Relaxed point defects in BaTiLi2Se4 (I-42m)

Each is one defect in a periodic cell, named by the atoms that it adds and removes. Nearby atoms may have rearranged, and its site needn't be the most stable one. Unless it was free, the lattice is the bulk crystal's, which may come from another functional.

One Se vacancy (Ba6Li12Se23Ti6, charge +2), loosely relaxed in r2SCAN+rVV10:
47
Lattice="-7.0111 0 8.4173 -7.0111 0 -8.4173 -3.5055 -10.5166 -4.2087" pbc="T T T"
Ba -7.012 -6.973 -8.38
Se -11.843 -9.091 -7.099
Se -9.086 -4.849 -7.028
Li -14.124 -10.336 -6.32
Li -10.489 -6.936 -6.297
Li -6.973 -10.477 -6.229
Li -6.956 -3.558 -6.189
Se -8.361 -8.35 -5.634
Se -12.691 -5.67 -5.576
Se -8.38 -1.423 -5.55
Se -5.501 -5.668 -5.441
Ba -10.595 -3.597 -4.286
Ti -6.986 -7.058 -4.168
Ti -14.072 -7.027 -4.172
Ba -10.389 -10.402 -4.119
Ti -7.812 -0.792 -3.371
Se -5.579 -1.284 -2.934
Se -5.623 -8.467 -2.766
Li -3.866 -6.659 -2.824
Se -15.468 -5.716 -2.751
Se -8.384 -5.644 -2.843
Se -12.75 -8.428 -2.734
Li -6.877 -3.598 -2.175
Li -14.042 -3.518 -2.152
Li -10.532 -7.002 -2.062
Se -9.041 -2.036 -1.556
Se -2.117 -2.127 -1.451
Se -11.892 -4.842 -1.351
Se -4.865 -4.839 -1.377
Se -9.116 -9.081 -1.329
Ti -10.5 -3.418 -0.071
Ti -10.476 -10.513 0.012
Ba -6.973 -6.954 0.002
Ti -3.452 -3.493 -0.018
Ba -0.057 -0.037 -0.037
Se -9.149 -4.791 1.286
Se -11.905 -9.146 1.35
Se -11.861 -2.052 1.355
Se -4.814 -2.099 1.351
Li -10.214 -0.195 1.925
Li -10.504 -7.004 1.965
Li -6.91 -3.517 2.011
Li -3.517 -0.016 2.256
Se -8.233 -1.434 2.784
Se -8.483 -8.346 2.871
Ba -10.425 -3.417 4.174
Se -5.585 -1.364 5.608

One Ba vacancy (Ba5Li12Se24Ti6, charge -2), relaxed in r2SCAN+rVV10:
47
Lattice="-7.0111 0 8.4173 -7.0111 0 -8.4173 -3.5055 -10.5166 -4.2087" pbc="T T T"
Se -9.133 -9.096 -9.675
Se -9.131 -4.87 -7.058
Se -11.921 -9.166 -6.98
Li -10.492 -7.037 -6.386
Li -7.029 -3.417 -6.404
Li -6.902 -10.469 -6.245
Se -12.625 -5.64 -5.652
Se -8.377 -8.376 -5.557
Se -5.657 -5.619 -5.561
Se -8.396 -1.423 -5.458
Ti -14.031 -7.022 -4.274
Ba -10.518 -10.508 -4.212
Ba -10.521 -3.534 -4.214
Ti -7.008 -0.002 -4.166
Ti -6.997 -7.018 -4.148
Se -12.653 -8.374 -2.86
Se -5.604 -8.411 -2.843
Se -8.41 -5.63 -2.784
Se -5.603 -1.352 -2.766
Li -14.126 -10.47 -2.185
Li -3.457 -7.1 -2.245
Li -10.534 -7.032 -2.052
Li -7.006 -3.491 -2.129
Li -13.996 -3.41 -2.021
Li -10.616 -0.051 -2.032
Se -9.111 -9.167 -1.448
Se -11.901 -4.87 -1.366
Se -4.863 -4.922 -1.414
Se -2.105 -2.118 -1.391
Se -9.147 -2.142 -1.342
Ti -3.481 -3.502 -0.068
Ba -7.011 -7.052 -0.01
Ba -14.021 -6.981 -0.01
Ti -10.536 -3.499 0.055
Se -11.902 -9.101 1.242
Se -4.871 -2.14 1.324
Se -9.158 -4.919 1.408
Se -11.911 -2.113 1.38
Li -3.395 -0.049 2.008
Li -7.013 -3.492 2.108
Li -10.557 -7.112 2.228
Se -8.404 -8.417 2.835
Se -8.408 -1.363 2.761
Ba -10.515 -3.48 4.203
Ti -7.008 -0.005 4.154
Se -8.357 -5.61 5.541
Se -5.623 -1.413 5.462

One Ti vacancy (Ba6Li12Se24Ti5, charge -4), relaxed in r2SCAN+rVV10:
47
Lattice="-7.0111 0 8.4173 -7.0111 0 -8.4173 -3.5055 -10.5166 -4.2087" pbc="T T T"
Ba -10.533 -10.502 -12.581
Se -8.753 -8.806 -10.478
Ba -7.047 -7.065 -8.428
Se -11.904 -9.107 -7.218
Se -9.183 -5.136 -6.942
Li -13.91 -10.347 -6.483
Li -10.819 -7.089 -6.272
Li -7.102 -3.594 -6.288
Se -8.794 -1.752 -6.241
Se -5.588 -5.67 -5.582
Se -8.303 -8.415 -5.544
Se -12.842 -5.699 -5.224
Ti -6.969 -7.013 -4.16
Ba -10.536 -3.56 -4.229
Ba -3.605 -3.476 -4.077
Ti -14.335 -7.323 -3.881
Se -5.637 -1.406 -2.976
Se -12.403 -8.424 -2.87
Se -5.596 -8.338 -2.757
Se -8.288 -5.566 -2.784
Li -13.928 -10.491 -2.17
Li -10.414 -6.988 -2.164
Li -13.951 -3.464 -2.179
Li -3.635 -0.174 -2.19
Li -6.696 -3.41 -1.952
Li -3.443 -6.902 -1.909
Se -9.21 -2.155 -1.433
Se -2.037 -2.115 -1.45
Se -9.107 -9.077 -1.342
Se -11.891 -4.924 -1.333
Se -4.697 -4.784 -1.024
Ba -7.034 -0.016 -0.38
Ti -10.509 -10.512 -0.047
Ti -10.533 -3.495 0.02
Ba -6.891 -6.953 0.125
Ti -3.211 -3.21 0.35
Se -11.922 -9.178 1.351
Se -9.16 -4.862 1.405
Se -11.926 -2.145 1.394
Se -5.146 -2.122 1.367
Li -10.54 -7.01 2.038
Li -3.604 -0.045 2.075
Li -7.038 -3.605 2.257
Se -8.495 -8.372 2.713
Se -8.404 -1.42 2.865
Se -5.591 -1.336 5.562
Se -8.396 -5.45 5.657

One Ti vacancy (Ba6Li12Se24Ti5, charge -3, atomic moments summing to 0.6 μB), relaxed in r2SCAN+rVV10:
47
Lattice="-7.0111 0 8.4173 -7.0111 0 -8.4173 -3.5055 -10.5166 -4.2087" pbc="T T T"
Se -8.78 -8.722 -10.523
Se -11.752 -9.285 -7.133
Se -9.204 -5.172 -7.086
Li -13.88 -10.492 -6.461
Li -7.111 -3.657 -6.414
Se -8.775 -1.8 -6.27
Li -10.639 -7.194 -6.22
Se -5.59 -5.67 -5.573
Se -8.33 -8.402 -5.473
Se -12.736 -5.851 -5.316
Ba -3.518 -10.499 -4.178
Ba -10.544 -3.608 -4.248
Ti -6.951 -7.005 -4.124
Ba -3.694 -3.368 -4.112
Ti -14.331 -7.329 -3.913
Se -5.803 -1.209 -2.919
Se -12.411 -8.385 -2.808
Se -5.571 -8.336 -2.724
Se -8.281 -5.568 -2.749
Li -13.948 -10.44 -2.203
Li -3.665 -0.038 -2.164
Li -10.4 -6.976 -2.098
Li -14.023 -3.429 -2.143
Li -3.417 -6.748 -2.045
Li -6.874 -3.355 -1.976
Se -2.142 -2.034 -1.489
Se -9.201 -2.157 -1.386
Se -9.082 -9.103 -1.322
Se -11.925 -4.893 -1.339
Se -4.77 -4.663 -1.138
Ba -7.025 -0.036 -0.091
Ba -14.024 -7.085 -0.03
Ti -10.546 -3.508 0.038
Ba -6.792 -6.979 0.11
Ti -3.237 -3.206 0.319
Se -11.901 -9.157 1.379
Se -9.153 -4.898 1.385
Se -11.929 -2.127 1.403
Se -5.149 -2.202 1.452
Li -10.485 -7.028 2.083
Li -3.589 -0.089 2.069
Li -7.06 -3.696 2.35
Se -8.382 -8.453 2.656
Se -8.42 -1.397 2.874
Ti -7.002 0 4.189
Se -8.406 -5.362 5.43
Se -5.605 -1.378 5.563

One interstitial Se atom (Ba6Li12Se25Ti6, charge -2), loosely relaxed in r2SCAN+rVV10:
49
Lattice="-7.0111 0 8.4173 -7.0111 0 -8.4173 -3.5055 -10.5166 -4.2087" pbc="T T T"
Se -9.284 -9.228 -9.757
Ba -7.121 -7.129 -8.432
Se -9.132 -4.92 -7.11
Se -11.497 -8.81 -6.685
Li -6.765 -3.733 -6.702
Li -13.672 -10.218 -6.067
Li -10.305 -6.802 -5.878
Se -7.976 -1.748 -5.92
Se -5.584 -5.722 -5.669
Se -8.255 -8.472 -5.517
Se -12.627 -5.529 -5.424
Ba -10.407 -3.189 -4.273
Ti -14.048 -6.997 -4.197
Ti -6.977 -7.003 -4.203
Ba -3.609 -3.545 -4.22
Se -9.964 -0.005 -4.22
Ti -7.373 -0.047 -4.217
Se -5.59 -8.41 -2.895
Se -8.46 -5.638 -2.893
Se -5.792 -1.399 -2.861
Se -12.744 -8.425 -2.797
Li -7.175 -10.449 -2.295
Li -14.093 -3.598 -2.213
Li -3.624 -0.128 -2.179
Li -3.525 -7.083 -2.056
Li -10.622 -6.925 -2.137
Li -7.049 -3.555 -2.083
Li -14.104 -10.511 -2.019
Se -2.222 -2.197 -1.454
Se -9.348 -9.075 -1.434
Se -4.944 -4.97 -1.384
Se -11.992 -4.883 -1.316
Se -9.107 -2.143 -1.305
Ti -10.458 -3.589 0.004
Ti -3.553 -3.569 -0.038
Ba -14.016 -0.084 -0.025
Ba -7.004 -0.012 0.03
Ba -6.91 -7.301 0.052
Se -4.928 -2.159 1.306
Se -11.981 -9.22 1.381
Se -9.082 -4.998 1.366
Se -11.736 -2.147 1.357
Li -10.52 -7.097 1.996
Li -7.033 -3.543 2.084
Se -8.458 -1.439 2.818
Se -8.424 -8.399 2.867
Ti -7.089 -0.048 4.191
Se -8.481 -5.685 5.594
Se -5.82 -1.452 5.613

One interstitial Se atom (Ba6Li12Se25Ti6, charge -1, atomic moments summing to 0.7 μB), loosely relaxed in r2SCAN+rVV10:
49
Lattice="-7.0111 0 8.4173 -7.0111 0 -8.4173 -3.5055 -10.5166 -4.2087" pbc="T T T"
Se -9.246 -9.18 -9.739
Ti -10.745 -10.494 -8.35
Ba -7.082 -7.085 -8.443
Se -9.143 -4.91 -7.074
Se -11.639 -8.878 -6.665
Li -6.849 -3.768 -6.604
Li -13.909 -10.468 -6.179
Li -10.358 -6.857 -5.958
Se -8.012 -1.67 -5.847
Se -5.593 -5.725 -5.667
Se -8.296 -8.468 -5.529
Se -12.641 -5.556 -5.48
Se -9.749 -0.148 -4.398
Ti -14.04 -7.008 -4.199
Ti -6.993 -7.008 -4.213
Ba -3.593 -3.548 -4.205
Ba -10.449 -3.335 -4.215
Se -5.58 -8.383 -2.902
Se -8.43 -5.645 -2.866
Se -12.723 -8.412 -2.787
Se -5.76 -1.398 -2.828
Li -7.218 -10.371 -2.415
Li -14.076 -3.542 -2.197
Li -3.587 -0.098 -2.174
Li -3.506 -7.043 -2.071
Li -10.603 -6.947 -2.125
Li -7.043 -3.56 -2.063
Se -9.309 -9.089 -1.415
Se -11.969 -4.872 -1.362
Se -4.932 -4.949 -1.37
Se -2.186 -2.17 -1.421
Se -9.127 -2.166 -1.296
Ba -6.923 -7.242 0.029
Ti -10.507 -3.578 0.018
Ti -3.54 -3.547 -0.028
Ba -7.055 -0.018 0.042
Se -4.906 -2.147 1.339
Se -11.965 -9.199 1.371
Se -9.116 -4.984 1.361
Se -11.837 -2.154 1.381
Li -10.515 -7.092 2.02
Li -7.038 -3.543 2.067
Li -10.58 -0.009 2.186
Se -8.404 -8.4 2.835
Se -8.441 -1.444 2.844
Ti -7.069 -0.038 4.203
Se -8.449 -5.663 5.586
Se -5.733 -1.393 5.63
Ba -6.997 -0.027 8.376

One interstitial Ba atom (Ba7Li12Se24Ti6, charge +2), loosely relaxed in r2SCAN+rVV10:
49
Lattice="-7.0111 0 8.4173 -7.0111 0 -8.4173 -3.5055 -10.5166 -4.2087" pbc="T T T"
Se -8.994 -9.101 -9.856
Se -11.572 -9.04 -7.096
Se -9.054 -4.874 -7.062
Li -6.819 -3.599 -6.486
Li -10.351 -6.991 -6.25
Se -12.606 -5.667 -5.638
Se -5.557 -5.671 -5.536
Se -7.982 -1.551 -5.533
Se -8.255 -8.551 -5.436
Ti -14.016 -7.047 -4.287
Ba -3.524 -10.378 -4.165
Ba -10.499 -3.712 -4.236
Ti -6.715 -0.008 -4.202
Ti -6.933 -7.046 -4.144
Li -7.098 -10.406 -3.767
Se -12.656 -8.412 -2.909
Se -8.364 -5.672 -2.832
Se -5.485 -1.38 -2.718
Se -5.696 -8.464 -2.634
Li -3.408 -0.003 -2.485
Li -6.969 -3.484 -2.332
Li -10.593 -6.96 -2.159
Li -13.965 -10.468 -1.971
Li -3.483 -6.972 -1.961
Li -14.113 -3.542 -2.027
Se -9.156 -2.105 -1.622
Se -9.392 -9.026 -1.358
Se -11.904 -4.871 -1.385
Se -4.844 -4.783 -1.347
Se -2.166 -1.976 -1.242
Li -10.867 -0.393 -0.879
Ti -10.437 -3.494 -0.112
Ti -10.676 -10.479 0.043
Ba -13.968 -6.999 -0.011
Ba -6.999 -6.78 -0.001
Ba -7.081 -0.078 0.005
Ti -3.485 -3.443 0.085
Se -11.754 -1.964 1.145
Se -9.096 -4.773 1.387
Se -11.91 -9.049 1.47
Se -4.762 -1.995 1.541
Li -10.403 -6.978 2.051
Li -6.955 -3.444 2.259
Se -8.245 -8.507 2.661
Se -8.47 -1.369 2.853
Ba -3.442 -0.004 4.076
Ba -10.508 -3.512 4.212
Se -8.396 -5.663 5.511
Se -5.821 -1.435 5.607

One interstitial Ti atom (Ba6Li12Se24Ti7, charge +4), loosely relaxed in r2SCAN+rVV10:
49
Lattice="-7.0111 0 8.4173 -7.0111 0 -8.4173 -3.5055 -10.5166 -4.2087" pbc="T T T"
Se -9.268 -9.125 -9.855
Ti -10.564 -10.462 -8.417
Se -9.057 -4.795 -7.119
Se -11.955 -9.107 -6.975
Li -6.85 -3.636 -6.547
Li -10.381 -6.927 -6.393
Se -8.404 -8.449 -5.679
Se -12.625 -5.779 -5.696
Se -5.612 -5.663 -5.686
Se -8.982 -1.071 -5.143
Ba -3.615 -10.458 -4.273
Ti -13.905 -7.216 -4.314
Ti -7.042 -7.014 -4.326
Ba -10.603 -3.771 -4.32
Ti -10.523 -0.037 -3.269
Se -5.657 -1.408 -2.992
Se -5.682 -8.371 -2.936
Se -8.458 -5.715 -2.867
Se -12.625 -8.621 -2.828
Se -12.594 -1.489 -2.775
Li -6.953 -3.603 -2.365
Li -3.56 -7.01 -2.266
Li -10.645 -6.932 -2.167
Li -3.494 -0.008 -2.172
Li -14.191 -3.707 -2.133
Se -4.782 -4.856 -1.574
Se -9.409 -1.847 -1.553
Se -2.093 -2.098 -1.513
Se -12.006 -4.87 -1.387
Se -8.54 -9.503 -0.917
Ba -14.086 -7.04 -0.079
Ba -6.907 -6.775 -0.148
Ti -3.455 -3.499 -0.133
Ti -10.631 -3.429 -0.097
Ba -6.907 -0.114 -0.07
Li -10.505 -0.062 0.001
Se -11.827 -9.134 1.226
Se -9.131 -4.776 1.167
Se -4.87 -2.219 1.28
Se -11.871 -1.95 1.346
Li -3.516 -0.038 1.548
Li -10.522 -6.932 1.91
Li -6.961 -3.581 2.06
Se -8.127 -8.783 2.656
Se -8.274 -1.438 2.767
Li -10.527 -0.027 2.811
Ba -10.447 -3.567 4.09
Ti -6.969 -0.122 4.213
Se -8.389 -5.852 5.323

One interstitial Ti atom (Ba6Li12Se24Ti7, charge +3, atomic moments summing to 0.9 μB), relaxed in r2SCAN+rVV10:
49
Lattice="-7.0111 0 8.4173 -7.0111 0 -8.4173 -3.5055 -10.5166 -4.2087" pbc="T T T"
Se -9.244 -9.142 -9.879
Ba -7.082 -7.032 -8.479
Ti -10.562 -10.464 -8.418
Se -9.076 -4.828 -7.093
Se -11.897 -9.09 -6.99
Li -6.886 -3.617 -6.516
Li -10.415 -6.951 -6.371
Se -8.386 -8.434 -5.655
Se -12.644 -5.745 -5.663
Se -5.609 -5.643 -5.695
Se -8.901 -1.128 -5.232
Ba -3.612 -10.487 -4.296
Ti -13.939 -7.217 -4.324
Ti -7.024 -6.991 -4.316
Ba -10.583 -3.705 -4.289
Ti -10.539 -0.022 -3.362
Se -5.642 -1.413 -2.98
Se -5.658 -8.361 -2.943
Se -8.438 -5.69 -2.859
Se -12.629 -8.602 -2.842
Se -12.647 -1.504 -2.802
Li -6.953 -3.577 -2.317
Li -3.537 -7.024 -2.25
Li -14.139 -3.686 -2.155
Li -3.495 -0.016 -2.173
Li -10.586 -6.98 -2.115
Se -4.799 -4.887 -1.55
Se -2.102 -2.126 -1.499
Se -9.374 -1.848 -1.538
Se -11.961 -4.892 -1.374
Se -8.657 -9.415 -1.027
Ba -6.904 -6.848 -0.115
Ti -3.464 -3.526 -0.118
Ti -10.588 -3.419 -0.102
Ba -6.906 -0.095 -0.093
Li -10.512 -0.053 -0.04
Se -11.857 -9.132 1.237
Se -9.121 -4.793 1.187
Se -4.89 -2.226 1.268
Se -11.876 -1.968 1.337
Li -3.527 -0.028 1.599
Li -10.525 -6.957 1.911
Li -6.98 -3.564 2.068
Se -8.158 -8.774 2.661
Se -8.304 -1.431 2.755
Li -10.53 -0.034 2.773
Ba -10.47 -3.579 4.106
Ti -6.976 -0.11 4.206
Se -8.383 -5.833 5.354

Se in place of one Li atom (Ba6Li11Se25Ti6, charge +3), relaxed in r2SCAN+rVV10:
48
Lattice="-7.0111 0 8.4173 -7.0111 0 -8.4173 -3.5055 -10.5166 -4.2087" pbc="T T T"
Se -9.081 -9.253 -9.936
Se -11.776 -9.013 -7.143
Se -9.211 -5.007 -7.091
Li -13.923 -10.511 -6.437
Li -7.109 -3.491 -6.394
Li -10.512 -7.016 -6.062
Se -5.659 -5.536 -5.604
Se -8.459 -1.388 -5.592
Se -8.193 -8.407 -5.4
Se -12.831 -5.629 -5.424
Ti -14.075 -7.187 -4.166
Ti -6.957 -6.828 -4.157
Ba -10.568 -3.551 -4.204
Ti -7.024 -0.042 -4.239
Se -12.611 -8.442 -2.814
Se -5.309 -8.17 -2.771
Se -8.398 -5.56 -2.786
Se -5.652 -1.334 -2.801
Li -7.189 -3.342 -2.289
Li -10.517 -6.998 -2.075
Li -3.404 -0.029 -2.142
Li -13.883 -3.309 -2.024
Se -3.499 -7.016 -1.627
Se -9.044 -9.09 -1.454
Se -4.921 -4.81 -1.469
Se -11.998 -4.907 -1.416
Se -2.084 -2.182 -1.436
Se -9.193 -2.073 -1.328
Ti -10.454 -10.463 -0.065
Ti -10.601 -3.511 -0.033
Ti -3.46 -3.503 -0.013
Ba -6.953 -0.011 -0.007
Ba -13.959 -7.096 0.065
Ba -7.092 -6.923 0.08
Se -4.932 -2.25 1.332
Se -11.806 -9.13 1.39
Se -9.246 -4.872 1.392
Se -11.973 -2.133 1.357
Li -10.345 -0.164 1.735
Li -7.125 -3.496 2.058
Li -10.521 -7.005 2.173
Li -3.698 -0.257 2.356
Se -8.356 -8.484 2.797
Se -8.336 -1.358 2.814
Ba -10.55 -3.365 4.13
Se -5.555 -1.315 5.501
Se -8.736 -5.841 5.602
Ba -7.006 -0.07 8.336

Se in place of one Li atom (Ba6Li11Se25Ti6, charge -1), relaxed in r2SCAN+rVV10:
48
Lattice="-7.0111 0 8.4173 -7.0111 0 -8.4173 -3.5055 -10.5166 -4.2087" pbc="T T T"
Se -9.153 -9.299 -9.767
Se -10.501 -7.005 -9.519
Ba -7.214 -6.893 -8.562
Se -11.999 -9.352 -6.927
Li -10.505 -7.021 -6.902
Se -9.015 -4.664 -6.918
Li -7.076 -10.436 -6.294
Li -6.906 -3.438 -6.2
Se -8.553 -8.328 -5.802
Se -12.465 -5.736 -5.807
Se -5.634 -5.66 -5.615
Se -8.431 -1.388 -5.559
Ti -7.13 -7.053 -4.353
Ti -13.908 -6.969 -4.349
Ba -10.502 -10.49 -4.189
Ba -3.517 -10.421 -4.196
Ba -10.563 -3.551 -4.171
Ti -7.059 -0.1 -4.125
Se -5.945 -8.623 -3.091
Se -12.651 -8.353 -2.836
Se -8.407 -5.679 -2.846
Se -5.684 -1.502 -2.76
Li -7.125 -3.559 -2.11
Li -10.536 -7.006 -2.037
Li -13.951 -3.367 -1.999
Li -10.598 -0.031 -1.983
Se -4.814 -4.762 -1.353
Se -2.122 -2.037 -1.382
Se -9.181 -9.134 -1.348
Se -11.887 -4.87 -1.318
Se -9.161 -2.157 -1.344
Ba -6.822 -7.129 -0.144
Ti -10.559 -10.501 0.019
Ti -10.502 -3.518 0.062
Ti -3.419 -3.412 0.066
Se -11.984 -9.087 1.298
Se -9.072 -4.931 1.335
Se -11.865 -2.07 1.414
Se -4.918 -2.134 1.413
Li -10.527 -7.008 2.034
Li -10.393 -0.002 2.087
Li -6.986 -3.634 2.195
Li -3.604 -0.089 2.186
Se -8.391 -8.344 2.796
Se -8.358 -1.416 2.831
Ba -10.501 -3.557 4.204
Se -8.054 -5.352 5.306
Se -5.635 -1.333 5.613

Se in place of one Li atom (Ba6Li11Se25Ti6, charge -3), loosely relaxed in r2SCAN+rVV10:
48
Lattice="-7.0111 0 8.4173 -7.0111 0 -8.4173 -3.5055 -10.5166 -4.2087" pbc="T T T"
Se -10.398 -8.033 -9.353
Se -7.939 -10.292 -8.878
Ba -7.306 -7.129 -8.632
Ti -10.405 -10.262 -8.285
Se -9.099 -4.717 -7.116
Li -10.567 -7.128 -6.833
Se -12.05 -9.325 -6.658
Li -7.273 -10.437 -6.475
Li -7.062 -3.397 -6.325
Li -14.162 -10.506 -6.195
Se -8.581 -8.253 -5.679
Se -12.492 -5.643 -5.719
Se -5.673 -5.529 -5.659
Se -8.296 -1.202 -5.487
Ti -7.138 -6.907 -4.351
Ti -13.973 -6.887 -4.297
Ba -10.47 -3.465 -4.203
Ba -3.752 -3.14 -4.161
Ba -10.491 -10.46 -4.094
Ba -3.511 -10.279 -4.098
Se -5.955 -8.486 -3.128
Se -12.687 -8.323 -2.861
Se -8.414 -5.604 -2.799
Se -6.008 -1.493 -2.425
Li -10.517 -7.002 -2.033
Li -14.073 -3.414 -1.978
Li -7.188 -3.569 -1.738
Se -11.961 -4.943 -1.436
Se -4.864 -4.727 -1.391
Se -2.163 -1.904 -1.356
Se -9.099 -9.093 -1.296
Se -9.311 -2.114 -1.311
Ba -6.645 -7.149 -0.131
Ti -10.593 -3.602 -0.024
Ti -3.533 -3.358 -0.027
Ti -10.521 -10.456 0.053
Se -12.008 -2.138 1.208
Se -9.044 -4.889 1.261
Se -11.862 -9.006 1.37
Se -4.87 -2.094 1.509
Li -10.267 -0.22 1.72
Li -10.507 -6.855 2.097
Li -3.49 -0.052 2.124
Li -6.993 -3.601 2.217
Se -8.406 -8.288 2.816
Se -8.273 -1.409 2.838
Se -8.311 -5.364 5.32
Se -5.67 -1.339 5.66

Se in place of one Li atom (Ba6Li11Se25Ti6, charge +2, atomic moments summing to 0.6 μB), relaxed in r2SCAN+rVV10:
48
Lattice="-7.0111 0 8.4173 -7.0111 0 -8.4173 -3.5055 -10.5166 -4.2087" pbc="T T T"
Se -9.118 -9.216 -9.931
Ba -6.987 -7.061 -8.369
Se -11.849 -9.105 -7.085
Se -9.155 -4.919 -7.042
Li -13.992 -10.503 -6.356
Li -7.04 -3.511 -6.329
Li -10.516 -7.015 -6.217
Se -5.646 -5.613 -5.552
Se -8.432 -1.403 -5.579
Se -8.327 -8.399 -5.517
Se -12.707 -5.637 -5.534
Ti -14 -7.092 -4.177
Ti -7.038 -6.924 -4.177
Ba -10.566 -3.516 -4.19
Ti -7.036 -0.031 -4.23
Se -12.608 -8.421 -2.799
Se -8.417 -5.587 -2.788
Se -5.639 -1.355 -2.839
Se -5.608 -8.337 -2.717
Se -15.429 -5.668 -2.735
Li -7.147 -3.392 -2.275
Li -10.517 -7.007 -2.067
Li -3.453 -0.001 -2.134
Se -3.51 -7.007 -1.953
Li -13.939 -3.364 -1.998
Se -4.903 -4.825 -1.474
Se -9.077 -9.125 -1.424
Se -11.958 -4.896 -1.384
Se -2.11 -2.134 -1.413
Se -9.184 -2.093 -1.349
Ti -10.478 -10.49 -0.037
Ti -10.57 -3.503 -0.013
Ti -3.449 -3.504 -0.009
Ba -6.986 -0.015 -0.01
Ba -7.058 -6.97 0.064
Se -4.913 -2.214 1.323
Se -11.845 -9.127 1.377
Se -9.203 -4.881 1.387
Se -11.945 -2.125 1.377
Li -10.377 -0.114 1.842
Li -10.518 -7.007 2.124
Li -7.075 -3.513 2.074
Li -3.608 -0.167 2.258
Se -8.342 -1.382 2.818
Se -8.37 -8.41 2.859
Ba -10.505 -3.446 4.153
Se -5.601 -1.329 5.565
Ba -7.034 -0.016 8.371

Se in place of one Li atom (Ba6Li11Se25Ti6, charge -2, atomic moments summing to 0.7 μB), relaxed in r2SCAN+rVV10:
48
Lattice="-7.0111 0 8.4173 -7.0111 0 -8.4173 -3.5055 -10.5166 -4.2087" pbc="T T T"
Se -10.012 -8.323 -9.695
Se -7.997 -10.098 -8.923
Ba -7.123 -6.998 -8.524
Ti -10.453 -10.4 -8.339
Se -9.123 -4.762 -7.08
Li -10.523 -7.071 -6.953
Se -12.023 -9.222 -6.898
Li -7.217 -10.414 -6.486
Li -7.066 -3.45 -6.281
Li -14.116 -10.465 -6.24
Se -12.539 -5.648 -5.712
Se -8.552 -8.259 -5.641
Se -5.678 -5.569 -5.598
Se -8.352 -1.293 -5.521
Ti -13.987 -6.887 -4.265
Ti -7.137 -6.932 -4.264
Ba -10.503 -10.454 -4.164
Ba -10.522 -3.465 -4.201
Ba -3.576 -10.302 -4.112
Ba -3.652 -3.326 -4.147
Se -5.922 -8.41 -2.917
Se -12.676 -8.335 -2.873
Se -8.442 -5.566 -2.788
Se -5.913 -1.499 -2.538
Li -10.545 -6.991 -2.152
Li -14.048 -3.371 -1.983
Li -7.125 -3.547 -1.837
Se -11.92 -4.895 -1.416
Se -2.183 -1.964 -1.355
Se -9.182 -9.088 -1.335
Se -4.867 -4.841 -1.336
Se -9.26 -2.062 -1.283
Ba -6.962 -7.012 -0.036
Ti -10.584 -3.534 0.008
Ti -3.546 -3.407 -0.01
Ti -10.551 -10.452 0.062
Se -12.026 -2.136 1.276
Se -11.886 -9.029 1.421
Se -9.133 -4.84 1.394
Se -4.912 -2.093 1.465
Li -10.288 -0.225 1.707
Li -10.536 -6.898 2.164
Li -7.002 -3.56 2.227
Li -3.545 -0.023 2.165
Se -8.413 -8.294 2.842
Se -8.326 -1.386 2.861
Se -8.273 -5.381 5.422
Se -5.654 -1.307 5.649

Se in place of one Ba atom (Ba5Li12Se25Ti6, charge +2), loosely relaxed in r2SCAN+rVV10:
48
Lattice="-7.0111 0 8.4173 -7.0111 0 -8.4173 -3.5055 -10.5166 -4.2087" pbc="T T T"
Se -10.057 -9.949 -11.795
Se -9.253 -9.171 -9.744
Se -9.176 -4.91 -7.072
Se -12.107 -9.208 -6.963
Li -7.028 -3.434 -6.544
Li -10.553 -7.027 -6.318
Li -6.776 -10.433 -6.19
Se -8.364 -8.395 -5.766
Se -8.359 -1.356 -5.727
Se -12.798 -5.787 -5.589
Se -5.623 -5.541 -5.615
Ti -6.966 -7.049 -4.37
Ba -10.54 -3.56 -4.305
Ti -14.099 -7.079 -4.079
Ti -7.234 -0.112 -4.091
Se -5.517 -8.465 -2.96
Se -8.349 -5.734 -2.957
Se -5.65 -1.328 -2.861
Se -15.393 -5.632 -2.755
Se -12.682 -8.405 -2.742
Li -6.991 -3.572 -2.264
Li -3.602 -6.838 -2.197
Li -10.489 -7.006 -2.059
Li -13.962 -3.289 -2.029
Li -10.632 -0.23 -1.889
Se -9.071 -9.123 -1.502
Se -11.87 -4.815 -1.463
Se -4.919 -4.847 -1.452
Se -9.055 -2.231 -1.439
Se -2.086 -2.078 -1.36
Ti -10.461 -10.515 -0.101
Ba -7.001 -6.992 -0.104
Ti -3.479 -3.491 -0.072
Ba -13.937 -6.888 -0.013
Ti -10.506 -3.488 -0.046
Ba -6.976 -0.003 -0.021
Se -11.849 -9.088 1.199
Se -9.217 -4.97 1.348
Se -4.893 -2.189 1.334
Se -11.906 -1.971 1.286
Li -7.032 -3.573 2.01
Li -3.512 -0.068 1.971
Li -10.653 -7.056 2.132
Li -10.36 -0.084 2.191
Se -8.315 -1.437 2.74
Se -8.776 -8.739 3.362
Ba -10.459 -3.432 4.222
Se -5.559 -1.363 5.431
